Relaxed surfaces of Sc2RuAl3 (P63/mmc)

Miller indices refer to the conventional cell with roughly a = 5.3 Å, c = 8.5 Å. A slab's termination, or an adsorbate's site, needn't be the most stable one. Unless it was free, the lattice is the bulk crystal's, which may come from another functional.

A (10-10) slab (18 Al, 6 Ru and 12 Sc atoms, net moment 3.9 μB), relaxed in r2SCAN:
36
Lattice="5.2813 0 0 0 8.5281 0 0 0 27.0967" pbc="T T F"
Al 2.641 6.396 7.429
Sc 0 4.741 7.613
Sc 0 8.052 7.613
Al 1.327 2.132 8.18
Al 3.955 2.132 8.18
Ru 2.641 0.017 8.956
Ru 2.641 4.247 8.956
Al 1.337 6.396 9.726
Al 3.944 6.396 9.726
Sc 0 0.464 10.549
Al 2.641 2.132 10.461
Sc 0 3.8 10.549
Sc 2.641 4.73 12.015
Al 0 6.396 12.039
Sc 2.641 8.063 12.015
Al 1.312 2.132 12.804
Al 3.969 2.132 12.804
Ru 0 0 13.548
Ru 0 4.264 13.548
Al 1.312 6.396 14.293
Al 3.969 6.396 14.293
Sc 2.641 0.466 15.082
Al 0 2.132 15.058
Sc 2.641 3.799 15.082
Sc 0 4.728 16.548
Sc 0 8.064 16.548
Al 2.641 6.396 16.636
Al 1.337 2.132 17.37
Al 3.944 2.132 17.37
Ru 2.641 4.281 18.14
Ru 2.641 8.511 18.14
Al 1.327 6.396 18.917
Al 3.955 6.396 18.917
Sc 0 0.477 19.484
Sc 0 3.788 19.484
Al 2.641 2.132 19.667

A (21-30) slab (36 Al, 12 Ru and 24 Sc atoms, net moment 3 μB), relaxed in r2SCAN:
72
Lattice="8.5281 0 0 0 13.973 0 0 0 26.3903" pbc="T T F"
Al 6.396 10.666 7.665
Al 2.132 9.078 7.924
Al 2.132 11.539 8.632
Sc 4.728 12.955 8.568
Sc 8.064 12.955 8.568
Al 6.396 1.442 9.139
Ru 4.265 10.117 9.08
Ru 8.527 10.117 9.08
Al 6.396 8.603 9.193
Al 2.132 0.014 9.487
Sc 0.469 7.235 9.499
Sc 3.795 7.235 9.499
Sc 4.739 3.844 10.043
Sc 8.053 3.844 10.043
Al 6.396 10.996 10.241
Al 2.132 2.457 10.328
Al 2.132 9.649 10.458
Ru 0.017 0.963 10.647
Ru 4.247 0.963 10.647
Al 6.396 6.411 10.619
Al 2.132 5.022 10.867
Al 6.396 13.501 11.01
Sc 0.453 11.974 11.348
Sc 3.811 11.974 11.348
Al 6.396 1.998 11.709
Sc 4.727 9.043 11.805
Sc 8.065 9.043 11.805
Al 2.132 7.494 12.019
Al 2.132 0.468 12.063
Ru 0.002 5.988 12.124
Ru 4.262 5.988 12.124
Al 6.396 4.508 12.486
Sc 0.465 2.959 12.846
Sc 3.799 2.959 12.846
Al 6.396 11.555 12.853
Al 2.132 9.985 13.111
Al 6.396 6.983 13.279
Sc 4.729 0.035 13.544
Sc 8.064 0.035 13.544
Al 2.132 5.412 13.538
Al 2.132 12.46 13.904
Al 6.396 2.527 14.327
Ru 4.266 10.98 14.266
Ru 8.526 10.98 14.266
Al 6.396 9.473 14.371
Sc 0.463 7.924 14.585
Sc 3.801 7.924 14.585
Al 2.132 0.996 14.682
Sc 4.717 4.993 15.042
Sc 8.075 4.993 15.042
Al 2.132 3.466 15.38
Al 6.396 11.945 15.524
Ru 4.281 2.032 15.743
Ru 8.511 2.032 15.743
Al 2.132 10.556 15.771
Al 6.396 7.318 15.932
Al 6.396 0.537 16.062
Al 2.132 5.972 16.149
Sc 0.475 13.124 16.347
Sc 3.789 13.124 16.347
Al 6.396 2.98 16.903
Sc 4.733 9.732 16.891
Sc 8.059 9.732 16.891
Al 2.132 8.364 17.198
Al 2.132 1.552 17.251
Ru 0.001 6.85 17.31
Ru 4.263 6.85 17.31
Sc 0.464 4.012 17.822
Sc 3.8 4.012 17.822
Al 6.396 5.428 17.758
Al 6.396 7.889 18.466
Al 2.132 6.301 18.725

A (11-20) slab (24 Al, 8 Ru and 16 Sc atoms), relaxed in r2SCAN:
48
Lattice="8.5281 0 0 0 9.1475 0 0 0 25.431" pbc="T T F"
Al 6.396 0.783 7.61
Al 2.132 8.365 7.61
Al 2.132 1.496 8.786
Al 6.396 7.652 8.786
Ru 0 0 8.926
Ru 4.264 0 8.926
Sc 4.73 2.86 8.877
Sc 8.062 2.86 8.877
Sc 0.466 6.288 8.877
Sc 3.798 6.288 8.877
Al 2.132 3.883 9.853
Al 6.396 5.265 9.853
Al 6.396 0.695 10.213
Al 2.132 8.452 10.213
Ru 0 4.574 11.261
Ru 4.264 4.574 11.261
Sc 0.465 1.485 11.449
Sc 3.799 1.485 11.449
Al 6.396 3.06 11.399
Al 2.132 6.088 11.399
Sc 4.729 7.663 11.449
Sc 8.063 7.663 11.449
Al 2.132 3.774 12.556
Al 6.396 5.374 12.556
Al 6.396 0.8 12.875
Al 2.132 8.347 12.875
Al 2.132 1.514 14.032
Sc 4.729 3.089 13.983
Sc 8.063 3.089 13.983
Sc 0.465 6.058 13.983
Sc 3.799 6.058 13.983
Al 6.396 7.634 14.032
Ru 0 0 14.17
Ru 4.264 0 14.17
Al 2.132 3.879 15.218
Al 6.396 5.269 15.218
Al 6.396 0.691 15.578
Al 2.132 8.457 15.578
Ru 0 4.574 16.505
Ru 4.264 4.574 16.505
Sc 0.466 1.714 16.554
Sc 3.798 1.714 16.554
Al 6.396 3.078 16.645
Al 2.132 6.07 16.645
Sc 4.73 7.434 16.554
Sc 8.062 7.434 16.554
Al 2.132 3.791 17.821
Al 6.396 5.356 17.821

A (20-21) slab (30 Al, 10 Ru and 20 Sc atoms, net moment 2 μB), relaxed in r2SCAN with the first 24 atoms held:
60
Lattice="5.2813 0 0 2.6407 17.6587 0 0 0 25.99" pbc="T T F"
Sc 5.281 7.107 11.05
Sc 2.641 2.594 11.418
Al 2.641 8.722 11.464
Al 3.945 17.544 11.491
Al 6.617 17.544 11.491
Ru 2.641 15.289 11.666
Al 3.945 13.035 11.841
Al 6.617 13.035 11.841
Al 5.281 4.199 11.868
Sc 5.281 10.326 11.914
Sc 2.641 5.813 12.282
Ru 5.281 1.749 12.77
Sc 5.281 15.344 13.259
Sc 2.641 10.831 13.627
Al 1.305 8.122 13.7
Al 3.977 8.122 13.7
Al 2.641 16.959 13.673
Ru 5.281 5.868 13.875
Sc 2.641 0.905 14.122
Al 1.305 3.613 14.05
Al 3.977 3.613 14.05
Al 5.281 12.436 14.077
Sc 2.641 14.05 14.49
Ru 5.281 9.986 14.979
Al 2.641 5.196 7.552
Sc 5.281 6.937 8.076
Ru 2.641 2.886 8.767
Al 2.641 0.361 9.1
Sc 2.641 16.44 9.096
Al 3.959 9.333 9.239
Al 6.604 9.333 9.239
Sc 5.281 12.016 9.327
Ru 2.641 7.071 9.356
Al 2.641 13.568 9.546
Sc 5.281 2.129 9.633
Al 1.34 4.82 9.728
Al 3.941 4.82 9.728
Sc 5.281 15.19 10.174
Ru 2.641 11.142 10.577
Sc 2.641 5.871 15.536
Sc 5.281 1.42 15.805
Al 5.281 7.498 15.884
Al 3.98 16.352 15.91
Al 6.583 16.352 15.91
Ru 5.281 14.088 16.123
Sc 2.641 9.141 16.204
Al 2.641 2.968 16.251
Al 3.936 11.868 16.26
Al 6.627 11.868 16.26
Sc 5.281 4.667 16.882
Ru 2.641 0.559 17.221
Sc 2.641 14.224 17.561
Sc 5.281 9.631 17.774
Ru 2.641 4.79 17.96
Al 5.281 15.762 18.144
Al 1.349 7.016 18.177
Al 3.932 7.016 18.177
Al 1.329 2.474 18.436
Al 3.952 2.474 18.436
Sc 2.641 17.421 18.393
